Relaxed surfaces of Mo15Se19 (R-3c)

Miller indices refer to the conventional cell with roughly a = 9.5 Å, c = 58.8 Å. A slab's termination, or an adsorbate's site, needn't be the most stable one. Unless it was free, the lattice is the bulk crystal's, which may come from another functional.

A (10-14) slab with H added as an adsorbate (1 H, 60 Mo and 76 Se atoms), relaxed in r2SCAN with the first 68 atoms held:
137
Lattice="9.6474 0 0 0 22.6414 0 0 0 28.2091" pbc="T T F"
Se 6.334 1.132 5.911
Se 3.314 12.453 5.911
Se 1.655 5.805 6.622
Se 7.992 17.125 6.622
Mo 4.157 1.801 6.921
Mo 5.49 13.121 6.921
Se 4.708 4.219 7.03
Se 6.346 10.568 6.995
Se 4.94 15.54 7.03
Se 3.301 21.889 6.995
Se 8.375 4.003 7.314
Se 1.273 15.323 7.314
Mo 9.031 6.457 7.483
Mo 0.616 17.778 7.483
Se 9.582 8.899 7.576
Se 0.065 20.22 7.576
Se 1.845 2.256 7.939
Se 3.518 8.711 7.911
Se 7.802 13.577 7.939
Se 6.129 20.032 7.911
Mo 4.048 11.213 8.049
Mo 5.599 22.534 8.049
Mo 6.314 2.488 8.125
Mo 3.334 13.809 8.125
Se 6.678 6.91 8.405
Se 2.97 18.231 8.405
Mo 0.91 4.585 8.739
Mo 8.738 15.906 8.739
Mo 1.505 7.277 8.768
Mo 8.143 18.598 8.768
Mo 3.291 0.544 9.232
Se 7.81 0.531 9.2
Mo 3.997 3.155 9.215
Se 1.837 11.852 9.2
Mo 6.357 11.865 9.232
Mo 5.65 14.476 9.215
Mo 5.672 9.222 9.255
Mo 3.975 20.543 9.255
Mo 8.129 5.159 9.643
Mo 1.519 16.479 9.643
Mo 8.741 7.815 9.718
Mo 0.907 19.136 9.718
Se 2.963 5.505 9.946
Se 6.684 16.826 9.946
Mo 3.271 9.804 10.263
Mo 6.377 21.125 10.263
Mo 5.613 1.226 10.38
Se 7.804 10.149 10.448
Mo 4.034 12.547 10.38
Se 1.844 21.47 10.448
Se 6.135 3.688 10.518
Se 3.512 15.009 10.518
Se 9.646 3.436 10.791
Se 0.001 14.756 10.791
Mo 0.6 5.863 11.074
Se 1.271 8.328 11.113
Mo 9.048 17.184 11.074
Se 8.377 19.648 11.113
Se 4.81 8.089 11.325
Se 4.838 19.41 11.325
Se 3.354 1.807 11.482
Mo 5.488 10.537 11.54
Se 6.293 13.127 11.482
Mo 4.159 21.857 11.54
Se 7.92 6.598 11.821
Se 1.727 17.919 11.821
Se 3.116 11.292 12.374
Se 6.531 22.613 12.374
Se 1.705 5.183 13.31
Se 7.949 16.55 13.341
Se 6.56 9.927 13.892
Se 3.105 21.238 13.891
Se 8.159 3.35 14.226
Mo 8.966 5.933 14.165
Se 1.504 14.73 14.224
Mo 0.676 17.315 14.166
Se 0.018 8.386 14.372
Se 9.646 19.765 14.382
Se 6.106 19.508 14.601
Mo 5.429 21.971 14.635
Se 3.557 8.191 14.654
Mo 4.244 10.662 14.668
Se 4.835 1.757 14.923
Se 4.87 13.079 14.902
Se 1.306 1.468 15.191
Se 8.378 12.861 15.178
Se 2.999 17.708 15.242
Mo 0.779 3.927 15.302
Se 6.655 6.362 15.289
Mo 8.896 15.316 15.334
Mo 1.525 6.639 15.424
Mo 8.113 18.047 15.448
Se 7.794 22.32 15.76
Se 1.921 11.041 15.856
Mo 5.749 8.731 16.018
Mo 3.924 20.026 15.997
Mo 3.317 0.035 16.072
Mo 6.411 11.375 16.054
Mo 8.819 7.257 16.442
Mo 0.87 18.634 16.448
Mo 8.819 2.012 16.5
Se 2.979 4.617 16.47
Mo 8.109 4.625 16.467
Mo 0.872 13.383 16.491
Mo 1.571 15.995 16.475
Se 6.7 15.995 16.527
Mo 6.337 20.554 16.944
Mo 5.749 0.607 16.973
Mo 3.377 9.275 16.955
Mo 4.039 11.963 17.007
Se 7.879 9.629 17.268
Se 1.868 20.932 17.32
Mo 1.494 2.685 17.575
Mo 0.772 5.278 17.625
Mo 8.221 14.055 17.587
Se 3.041 14.296 17.742
Mo 8.912 16.647 17.668
Se 6.683 2.92 17.79
Se 1.319 7.78 17.77
Se 8.366 19.145 17.798
Se 4.769 18.935 18.138
Se 4.885 7.688 18.223
Mo 5.565 10.091 18.209
Mo 4.222 21.378 18.234
Se 3.565 1.192 18.397
Se 6.177 12.539 18.419
Se 9.539 0.961 18.69
Se 8.128 5.925 18.702
Se 0.174 12.337 18.691
Se 1.567 17.3 18.708
Mo 9.004 3.38 18.795
H 2.434 9.752 18.842
Mo 0.734 14.757 18.782
Se 6.491 22.029 19.093
Se 3.37 10.866 19.296
Se 1.535 4.054 19.783
Se 8.202 15.397 19.808

A (10-14) slab with N added as an adsorbate (60 Mo, 1 N and 76 Se atoms), relaxed in r2SCAN with the first 68 atoms held:
137
Lattice="9.6474 0 0 0 22.6414 0 0 0 28.2091" pbc="T T F"
Se 6.334 1.132 5.911
Se 3.314 12.453 5.911
Se 1.655 5.805 6.622
Se 7.992 17.125 6.622
Mo 4.157 1.801 6.921
Mo 5.49 13.121 6.921
Se 4.708 4.219 7.03
Se 6.346 10.568 6.995
Se 4.94 15.54 7.03
Se 3.301 21.889 6.995
Se 8.375 4.003 7.314
Se 1.273 15.323 7.314
Mo 9.031 6.457 7.483
Mo 0.616 17.778 7.483
Se 9.582 8.899 7.576
Se 0.065 20.22 7.576
Se 1.845 2.256 7.939
Se 3.518 8.711 7.911
Se 7.802 13.577 7.939
Se 6.129 20.032 7.911
Mo 4.048 11.213 8.049
Mo 5.599 22.534 8.049
Mo 6.314 2.488 8.125
Mo 3.334 13.809 8.125
Se 6.678 6.91 8.405
Se 2.97 18.231 8.405
Mo 0.91 4.585 8.739
Mo 8.738 15.906 8.739
Mo 1.505 7.277 8.768
Mo 8.143 18.598 8.768
Mo 3.291 0.544 9.232
Se 7.81 0.531 9.2
Mo 3.997 3.155 9.215
Se 1.837 11.852 9.2
Mo 6.357 11.865 9.232
Mo 5.65 14.476 9.215
Mo 5.672 9.222 9.255
Mo 3.975 20.543 9.255
Mo 8.129 5.159 9.643
Mo 1.519 16.479 9.643
Mo 8.741 7.815 9.718
Mo 0.907 19.136 9.718
Se 2.963 5.505 9.946
Se 6.684 16.826 9.946
Mo 3.271 9.804 10.263
Mo 6.377 21.125 10.263
Mo 5.613 1.226 10.38
Se 7.804 10.149 10.448
Mo 4.034 12.547 10.38
Se 1.844 21.47 10.448
Se 6.135 3.688 10.518
Se 3.512 15.009 10.518
Se 9.646 3.436 10.791
Se 0.001 14.756 10.791
Mo 0.6 5.863 11.074
Se 1.271 8.328 11.113
Mo 9.048 17.184 11.074
Se 8.377 19.648 11.113
Se 4.81 8.089 11.325
Se 4.838 19.41 11.325
Se 3.354 1.807 11.482
Mo 5.488 10.537 11.54
Se 6.293 13.127 11.482
Mo 4.159 21.857 11.54
Se 7.92 6.598 11.821
Se 1.727 17.919 11.821
Se 3.116 11.292 12.374
Se 6.531 22.613 12.374
Se 1.711 5.22 13.331
Se 7.957 16.542 13.375
Se 6.546 9.924 13.886
Se 3.123 21.218 13.887
Se 8.184 3.377 14.225
Mo 8.985 5.971 14.161
Mo 0.653 17.326 14.16
Se 1.465 14.714 14.253
Se 9.609 19.754 14.322
Se 0.01 8.422 14.377
Se 3.548 8.198 14.591
Mo 4.218 10.667 14.647
Se 6.118 19.466 14.641
Mo 5.455 21.944 14.649
Se 4.86 1.738 14.918
Se 4.812 13.097 14.936
Se 1.33 1.506 15.184
Se 8.333 12.871 15.2
Se 3.016 17.661 15.22
Mo 0.794 3.965 15.325
Se 6.667 6.355 15.259
Mo 1.552 6.713 15.44
Mo 8.901 15.336 15.424
Mo 8.156 18.023 15.524
Se 1.854 11.024 15.772
Se 7.805 22.307 15.784
Mo 5.732 8.698 15.979
Mo 3.93 20.009 15.994
Mo 3.325 0.028 16.052
Mo 6.343 11.357 16.062
Mo 8.797 7.288 16.446
Mo 0.89 18.654 16.408
Mo 8.838 2.032 16.493
Mo 8.116 4.64 16.473
Se 2.989 4.668 16.503
Mo 0.838 13.378 16.522
Mo 1.551 15.957 16.514
Se 6.739 16.084 16.672
Mo 3.314 9.244 16.937
Mo 5.75 0.592 16.98
Mo 3.923 11.935 16.986
Mo 6.334 20.546 16.977
Se 7.788 9.597 17.288
Se 1.85 20.949 17.276
Mo 1.499 2.71 17.579
Mo 8.176 13.993 17.585
Mo 0.776 5.301 17.653
Se 6.68 2.928 17.771
Se 1.3 7.806 17.791
Se 2.995 14.338 17.841
Mo 8.923 16.627 17.901
N 1.361 17.441 17.908
Se 8.412 19.169 17.86
Se 4.879 7.618 18.119
Se 4.74 18.926 18.145
Mo 5.444 10.065 18.204
Mo 4.202 21.379 18.221
Se 3.561 1.195 18.382
Se 6.066 12.525 18.394
Se 0.052 12.191 18.649
Se 9.541 0.979 18.684
Se 8.123 5.941 18.707
Mo 8.989 3.394 18.787
Mo 0.687 14.55 18.893
Se 3.158 10.704 19.079
Se 6.467 22.022 19.112
Se 1.071 17.045 19.689
Se 1.517 4.065 19.793
Se 8.058 15.167 19.849

A (10-14) slab with N added as an adsorbate (60 Mo, 1 N and 76 Se atoms), relaxed in r2SCAN with the first 68 atoms held:
137
Lattice="9.6474 0 0 0 22.6414 0 0 0 28.2091" pbc="T T F"
Se 6.334 1.132 5.911
Se 3.314 12.453 5.911
Se 1.655 5.805 6.622
Se 7.992 17.125 6.622
Mo 4.157 1.801 6.921
Mo 5.49 13.121 6.921
Se 4.708 4.219 7.03
Se 6.346 10.568 6.995
Se 4.94 15.54 7.03
Se 3.301 21.889 6.995
Se 8.375 4.003 7.314
Se 1.273 15.323 7.314
Mo 9.031 6.457 7.483
Mo 0.616 17.778 7.483
Se 9.582 8.899 7.576
Se 0.065 20.22 7.576
Se 1.845 2.256 7.939
Se 3.518 8.711 7.911
Se 7.802 13.577 7.939
Se 6.129 20.032 7.911
Mo 4.048 11.213 8.049
Mo 5.599 22.534 8.049
Mo 6.314 2.488 8.125
Mo 3.334 13.809 8.125
Se 6.678 6.91 8.405
Se 2.97 18.231 8.405
Mo 0.91 4.585 8.739
Mo 8.738 15.906 8.739
Mo 1.505 7.277 8.768
Mo 8.143 18.598 8.768
Mo 3.291 0.544 9.232
Se 7.81 0.531 9.2
Mo 3.997 3.155 9.215
Se 1.837 11.852 9.2
Mo 6.357 11.865 9.232
Mo 5.65 14.476 9.215
Mo 5.672 9.222 9.255
Mo 3.975 20.543 9.255
Mo 8.129 5.159 9.643
Mo 1.519 16.479 9.643
Mo 8.741 7.815 9.718
Mo 0.907 19.136 9.718
Se 2.963 5.505 9.946
Se 6.684 16.826 9.946
Mo 3.271 9.804 10.263
Mo 6.377 21.125 10.263
Mo 5.613 1.226 10.38
Se 7.804 10.149 10.448
Mo 4.034 12.547 10.38
Se 1.844 21.47 10.448
Se 6.135 3.688 10.518
Se 3.512 15.009 10.518
Se 9.646 3.436 10.791
Se 0.001 14.756 10.791
Mo 0.6 5.863 11.074
Se 1.271 8.328 11.113
Mo 9.048 17.184 11.074
Se 8.377 19.648 11.113
Se 4.81 8.089 11.325
Se 4.838 19.41 11.325
Se 3.354 1.807 11.482
Mo 5.488 10.537 11.54
Se 6.293 13.127 11.482
Mo 4.159 21.857 11.54
Se 7.92 6.598 11.821
Se 1.727 17.919 11.821
Se 3.116 11.292 12.374
Se 6.531 22.613 12.374
Se 1.724 5.219 13.321
Se 7.949 16.547 13.342
Se 6.548 9.911 13.892
Se 3.109 21.236 13.892
Se 8.161 3.411 14.248
Mo 9.004 5.969 14.166
Se 1.478 14.71 14.234
Mo 0.671 17.307 14.171
Se 0.033 8.411 14.37
Se 9.641 19.751 14.384
Se 3.57 8.158 14.619
Se 6.1 19.522 14.617
Mo 4.217 10.633 14.653
Mo 5.434 21.988 14.655
Se 4.83 13.062 14.922
Se 4.846 1.784 14.953
Se 1.315 1.493 15.195
Se 8.341 12.829 15.2
Mo 0.794 3.983 15.331
Se 6.677 6.347 15.265
Mo 8.867 15.292 15.338
Se 2.985 17.693 15.267
Mo 1.536 6.679 15.461
Mo 8.104 18.04 15.454
Se 7.792 22.385 15.748
Se 1.866 10.999 15.784
Mo 5.734 8.696 15.997
Mo 3.917 20.036 16.005
Mo 3.315 0.044 16.057
Mo 6.349 11.344 16.069
Mo 8.813 7.302 16.417
Mo 8.827 2.118 16.491
Mo 8.13 4.655 16.522
Mo 0.832 13.363 16.5
Mo 1.543 15.974 16.483
Se 6.671 15.991 16.516
Mo 0.85 18.619 16.459
Se 2.983 4.674 16.554
Mo 5.75 0.618 17.003
Mo 3.33 9.24 16.966
Mo 3.928 11.925 16.984
Mo 6.328 20.583 16.959
Se 7.818 9.596 17.311
Se 1.848 20.946 17.308
Mo 1.461 2.718 17.551
Mo 8.171 14.038 17.593
Mo 0.74 5.282 17.682
Mo 8.882 16.63 17.667
Se 6.693 2.97 17.794
Se 1.321 7.76 17.815
Se 2.987 14.26 17.773
Se 8.345 19.137 17.806
Se 4.911 7.613 18.148
Mo 5.459 10.056 18.236
Se 4.755 18.972 18.151
Mo 4.196 21.421 18.222
Se 3.576 1.262 18.375
Se 6.112 12.511 18.398
Se 9.487 1.132 18.72
Se 0.134 12.309 18.691
Se 1.536 17.278 18.715
Se 8.081 5.91 18.776
Mo 0.678 14.727 18.797
Se 3.192 10.708 19.109
Se 6.472 22.045 19.11
Mo 8.672 3.467 19.491
Se 1.462 3.989 19.798
Se 8.151 15.393 19.807
N 8.07 3.299 21.016

A (10-14) slab (60 Mo and 76 Se atoms), relaxed in r2SCAN with the first 68 atoms held:
136
Lattice="9.6474 0 0 0 22.6414 0 0 0 28.2091" pbc="T T F"
Se 6.334 1.132 5.911
Se 3.314 12.453 5.911
Se 1.655 5.805 6.622
Se 7.992 17.125 6.622
Mo 4.157 1.801 6.921
Mo 5.49 13.121 6.921
Se 4.708 4.219 7.03
Se 6.346 10.568 6.995
Se 4.94 15.54 7.03
Se 3.301 21.889 6.995
Se 8.375 4.003 7.314
Se 1.273 15.323 7.314
Mo 9.031 6.457 7.483
Mo 0.616 17.778 7.483
Se 9.582 8.899 7.576
Se 0.065 20.22 7.576
Se 1.845 2.256 7.939
Se 3.518 8.711 7.911
Se 7.802 13.577 7.939
Se 6.129 20.032 7.911
Mo 4.048 11.213 8.049
Mo 5.599 22.534 8.049
Mo 6.314 2.488 8.125
Mo 3.334 13.809 8.125
Se 6.678 6.91 8.405
Se 2.97 18.231 8.405
Mo 0.91 4.585 8.739
Mo 8.738 15.906 8.739
Mo 1.505 7.277 8.768
Mo 8.143 18.598 8.768
Mo 3.291 0.544 9.232
Se 7.81 0.531 9.2
Mo 3.997 3.155 9.215
Se 1.837 11.852 9.2
Mo 6.357 11.865 9.232
Mo 5.65 14.476 9.215
Mo 5.672 9.222 9.255
Mo 3.975 20.543 9.255
Mo 8.129 5.159 9.643
Mo 1.519 16.479 9.643
Mo 8.741 7.815 9.718
Mo 0.907 19.136 9.718
Se 2.963 5.505 9.946
Se 6.684 16.826 9.946
Mo 3.271 9.804 10.263
Mo 6.377 21.125 10.263
Mo 5.613 1.226 10.38
Se 7.804 10.149 10.448
Mo 4.034 12.547 10.38
Se 1.844 21.47 10.448
Se 6.135 3.688 10.518
Se 3.512 15.009 10.518
Se 9.646 3.436 10.791
Se 0.001 14.756 10.791
Mo 0.6 5.863 11.074
Se 1.271 8.328 11.113
Mo 9.048 17.184 11.074
Se 8.377 19.648 11.113
Se 4.81 8.089 11.325
Se 4.838 19.41 11.325
Se 3.354 1.807 11.482
Mo 5.488 10.537 11.54
Se 6.293 13.127 11.482
Mo 4.159 21.857 11.54
Se 7.92 6.598 11.821
Se 1.727 17.919 11.821
Se 3.116 11.292 12.374
Se 6.531 22.613 12.374
Se 1.706 5.216 13.337
Se 7.939 16.535 13.333
Se 6.547 9.911 13.888
Se 3.096 21.235 13.887
Se 8.175 3.383 14.23
Mo 8.982 5.973 14.169
Se 1.469 14.703 14.225
Mo 0.661 17.292 14.166
Se 0.012 8.422 14.386
Se 9.632 19.744 14.384
Se 3.552 8.181 14.595
Mo 4.221 10.649 14.639
Se 6.095 19.504 14.595
Mo 5.424 21.97 14.637
Se 4.818 1.755 14.918
Se 4.829 13.076 14.919
Se 1.309 1.503 15.191
Se 8.338 12.821 15.188
Mo 0.786 3.965 15.332
Se 6.668 6.359 15.264
Mo 8.859 15.284 15.327
Se 2.977 17.683 15.259
Mo 1.551 6.707 15.447
Mo 8.092 18.025 15.442
Se 1.858 11.004 15.767
Se 7.786 22.325 15.768
Mo 5.73 8.695 15.991
Mo 3.914 20.017 15.988
Mo 3.303 0.031 16.065
Mo 6.344 11.352 16.063
Mo 8.82 2.033 16.498
Mo 8.112 4.645 16.48
Se 2.984 4.66 16.512
Mo 8.799 7.289 16.455
Mo 0.827 13.357 16.494
Mo 1.532 15.969 16.474
Se 6.662 15.981 16.508
Mo 0.849 18.613 16.45
Mo 3.318 9.231 16.94
Mo 6.326 20.549 16.939
Mo 5.731 0.605 16.97
Mo 3.913 11.926 16.968
Se 7.793 9.602 17.301
Se 1.852 20.922 17.303
Mo 1.487 2.702 17.586
Mo 8.159 14.023 17.581
Mo 0.774 5.297 17.665
Mo 8.872 16.619 17.66
Se 6.668 2.933 17.773
Se 1.304 7.799 17.8
Se 2.981 14.259 17.766
Se 8.343 19.121 17.795
Se 4.886 7.614 18.134
Se 4.758 18.932 18.132
Mo 5.44 10.057 18.221
Mo 4.204 21.374 18.223
Se 3.55 1.187 18.396
Se 6.094 12.512 18.392
Se 9.53 0.971 18.682
Se 8.123 5.943 18.715
Se 0.116 12.292 18.679
Se 1.522 17.268 18.71
Mo 8.979 3.387 18.792
Mo 0.671 14.708 18.784
Se 3.167 10.706 19.084
Se 6.477 22.023 19.085
Se 1.508 4.056 19.8
Se 8.141 15.379 19.794

A (10-14) slab with Cl added as an adsorbate (1 Cl, 60 Mo and 76 Se atoms), relaxed in r2SCAN with the first 68 atoms held:
137
Lattice="9.6474 0 0 0 22.6414 0 0 0 28.2091" pbc="T T F"
Se 6.334 1.132 5.911
Se 3.314 12.453 5.911
Se 1.655 5.805 6.622
Se 7.992 17.125 6.622
Mo 4.157 1.801 6.921
Mo 5.49 13.121 6.921
Se 4.708 4.219 7.03
Se 6.346 10.568 6.995
Se 4.94 15.54 7.03
Se 3.301 21.889 6.995
Se 8.375 4.003 7.314
Se 1.273 15.323 7.314
Mo 9.031 6.457 7.483
Mo 0.616 17.778 7.483
Se 9.582 8.899 7.576
Se 0.065 20.22 7.576
Se 1.845 2.256 7.939
Se 3.518 8.711 7.911
Se 7.802 13.577 7.939
Se 6.129 20.032 7.911
Mo 4.048 11.213 8.049
Mo 5.599 22.534 8.049
Mo 6.314 2.488 8.125
Mo 3.334 13.809 8.125
Se 6.678 6.91 8.405
Se 2.97 18.231 8.405
Mo 0.91 4.585 8.739
Mo 8.738 15.906 8.739
Mo 1.505 7.277 8.768
Mo 8.143 18.598 8.768
Mo 3.291 0.544 9.232
Se 7.81 0.531 9.2
Mo 3.997 3.155 9.215
Se 1.837 11.852 9.2
Mo 6.357 11.865 9.232
Mo 5.65 14.476 9.215
Mo 5.672 9.222 9.255
Mo 3.975 20.543 9.255
Mo 8.129 5.159 9.643
Mo 1.519 16.479 9.643
Mo 8.741 7.815 9.718
Mo 0.907 19.136 9.718
Se 2.963 5.505 9.946
Se 6.684 16.826 9.946
Mo 3.271 9.804 10.263
Mo 6.377 21.125 10.263
Mo 5.613 1.226 10.38
Se 7.804 10.149 10.448
Mo 4.034 12.547 10.38
Se 1.844 21.47 10.448
Se 6.135 3.688 10.518
Se 3.512 15.009 10.518
Se 9.646 3.436 10.791
Se 0.001 14.756 10.791
Mo 0.6 5.863 11.074
Se 1.271 8.328 11.113
Mo 9.048 17.184 11.074
Se 8.377 19.648 11.113
Se 4.81 8.089 11.325
Se 4.838 19.41 11.325
Se 3.354 1.807 11.482
Mo 5.488 10.537 11.54
Se 6.293 13.127 11.482
Mo 4.159 21.857 11.54
Se 7.92 6.598 11.821
Se 1.727 17.919 11.821
Se 3.116 11.292 12.374
Se 6.531 22.613 12.374
Se 1.706 5.201 13.345
Se 7.93 16.548 13.329
Se 6.528 9.895 13.889
Se 3.114 21.242 13.888
Mo 8.985 5.966 14.176
Se 1.458 14.706 14.222
Mo 0.655 17.299 14.161
Se 8.167 3.398 14.273
Se 0.031 8.409 14.354
Se 9.632 19.751 14.381
Se 3.547 8.142 14.62
Mo 4.192 10.625 14.649
Se 6.092 19.523 14.587
Mo 5.424 22.004 14.644
Se 4.834 1.789 14.942
Se 4.784 13.071 14.919
Se 1.327 1.503 15.15
Se 8.315 12.834 15.173
Se 6.666 6.336 15.293
Mo 8.847 15.292 15.322
Se 2.971 17.682 15.261
Mo 0.783 3.983 15.367
Mo 8.088 18.038 15.437
Mo 1.521 6.665 15.467
Se 1.832 10.983 15.776
Se 7.774 22.33 15.762
Mo 5.73 8.686 15.997
Mo 6.318 11.365 16.04
Mo 3.91 20.017 15.986
Mo 3.307 0.046 16.07
Mo 8.819 2.01 16.447
Mo 8.766 7.342 16.436
Mo 0.804 13.353 16.487
Mo 1.522 15.965 16.473
Se 6.649 15.992 16.496
Mo 0.839 18.613 16.451
Se 2.936 4.67 16.622
Mo 8.145 4.664 16.557
Mo 3.301 9.209 16.944
Mo 6.319 20.556 16.938
Mo 5.733 0.634 16.996
Mo 3.886 11.911 16.969
Se 7.787 9.646 17.271
Se 1.87 20.903 17.304
Mo 1.465 2.613 17.545
Mo 8.138 14.032 17.571
Se 6.674 3.006 17.721
Mo 8.859 16.624 17.653
Mo 0.685 5.274 17.759
Se 1.285 7.759 17.82
Se 2.955 14.248 17.766
Se 8.334 19.128 17.795
Se 4.751 18.934 18.126
Se 4.883 7.621 18.153
Mo 5.432 10.068 18.209
Mo 4.212 21.378 18.222
Se 3.583 1.21 18.407
Se 6.072 12.523 18.376
Se 0.036 0.713 18.487
Se 8.073 6.211 18.625
Se 0.094 12.298 18.673
Se 1.511 17.262 18.709
Mo 0.646 14.715 18.782
Mo 8.856 2.914 18.974
Se 3.151 10.679 19.087
Se 6.473 22.036 19.091
Se 1.269 3.983 19.796
Se 8.115 15.383 19.786
Cl 7.941 2.377 21.024

A (10-14) slab with S added as an adsorbate (60 Mo, 1 S and 76 Se atoms), relaxed in r2SCAN with the first 68 atoms held:
137
Lattice="9.6474 0 0 0 22.6414 0 0 0 28.2091" pbc="T T F"
Se 6.334 1.132 5.911
Se 3.314 12.453 5.911
Se 1.655 5.805 6.622
Se 7.992 17.125 6.622
Mo 4.157 1.801 6.921
Mo 5.49 13.121 6.921
Se 4.708 4.219 7.03
Se 6.346 10.568 6.995
Se 4.94 15.54 7.03
Se 3.301 21.889 6.995
Se 8.375 4.003 7.314
Se 1.273 15.323 7.314
Mo 9.031 6.457 7.483
Mo 0.616 17.778 7.483
Se 9.582 8.899 7.576
Se 0.065 20.22 7.576
Se 1.845 2.256 7.939
Se 3.518 8.711 7.911
Se 7.802 13.577 7.939
Se 6.129 20.032 7.911
Mo 4.048 11.213 8.049
Mo 5.599 22.534 8.049
Mo 6.314 2.488 8.125
Mo 3.334 13.809 8.125
Se 6.678 6.91 8.405
Se 2.97 18.231 8.405
Mo 0.91 4.585 8.739
Mo 8.738 15.906 8.739
Mo 1.505 7.277 8.768
Mo 8.143 18.598 8.768
Mo 3.291 0.544 9.232
Se 7.81 0.531 9.2
Mo 3.997 3.155 9.215
Se 1.837 11.852 9.2
Mo 6.357 11.865 9.232
Mo 5.65 14.476 9.215
Mo 5.672 9.222 9.255
Mo 3.975 20.543 9.255
Mo 8.129 5.159 9.643
Mo 1.519 16.479 9.643
Mo 8.741 7.815 9.718
Mo 0.907 19.136 9.718
Se 2.963 5.505 9.946
Se 6.684 16.826 9.946
Mo 3.271 9.804 10.263
Mo 6.377 21.125 10.263
Mo 5.613 1.226 10.38
Se 7.804 10.149 10.448
Mo 4.034 12.547 10.38
Se 1.844 21.47 10.448
Se 6.135 3.688 10.518
Se 3.512 15.009 10.518
Se 9.646 3.436 10.791
Se 0.001 14.756 10.791
Mo 0.6 5.863 11.074
Se 1.271 8.328 11.113
Mo 9.048 17.184 11.074
Se 8.377 19.648 11.113
Se 4.81 8.089 11.325
Se 4.838 19.41 11.325
Se 3.354 1.807 11.482
Mo 5.488 10.537 11.54
Se 6.293 13.127 11.482
Mo 4.159 21.857 11.54
Se 7.92 6.598 11.821
Se 1.727 17.919 11.821
Se 3.116 11.292 12.374
Se 6.531 22.613 12.374
Se 7.925 16.55 13.328
Se 1.677 5.204 13.376
Se 6.529 9.912 13.9
Se 3.075 21.253 13.879
Mo 8.958 5.97 14.182
Se 1.449 14.715 14.228
Mo 0.645 17.306 14.158
Se 8.145 3.378 14.29
Se 9.619 8.408 14.371
Se 9.618 19.755 14.371
Se 3.514 8.174 14.623
Mo 4.197 10.641 14.644
Se 6.076 19.516 14.59
Mo 5.406 21.982 14.627
Se 4.816 1.764 14.936
Se 4.798 13.082 14.909
Se 6.618 6.358 15.239
Se 8.311 12.838 15.191
Se 1.301 1.556 15.279
Mo 8.837 15.299 15.327
Se 2.959 17.688 15.256
Mo 0.739 4.028 15.423
Mo 8.076 18.045 15.436
Mo 1.482 6.694 15.498
Se 7.761 22.362 15.736
Se 1.835 11.033 15.754
Mo 5.693 8.712 16.005
Mo 3.897 20.021 15.977
Mo 3.29 0.022 16.06
Mo 6.316 11.364 16.06
Mo 0.828 18.626 16.443
Mo 8.774 2.108 16.539
Mo 8.012 4.638 16.529
Mo 8.752 7.306 16.451
Mo 0.801 13.374 16.495
Mo 1.511 15.981 16.475
Se 6.64 16 16.5
Se 2.868 4.708 16.768
Mo 6.303 20.567 16.933
Mo 5.706 0.6 16.993
Mo 3.294 9.281 16.953
Mo 3.882 11.956 16.964
Se 7.766 9.622 17.305
Se 1.83 20.921 17.299
Mo 8.134 14.046 17.581
Mo 1.399 2.69 17.655
Mo 0.6 5.435 17.735
Mo 8.849 16.637 17.655
Se 1.216 7.906 17.801
Se 2.954 14.279 17.774
Se 8.324 19.138 17.786
Se 6.64 2.914 17.868
Se 4.737 18.937 18.121
Se 4.84 7.649 18.155
Mo 5.412 10.088 18.229
Mo 4.175 21.379 18.219
Se 3.56 1.202 18.381
Se 6.074 12.54 18.382
Se 9.398 0.962 18.672
Se 7.825 5.984 18.657
Se 0.094 12.315 18.682
Se 1.5 17.282 18.71
Mo 0.641 14.733 18.79
Mo 8.895 3.477 18.987
Se 3.15 10.762 19.097
Se 6.433 21.997 19.108
Se 8.111 15.403 19.795
S 1.323 2.975 20.097
Se 0.778 5.107 20.306
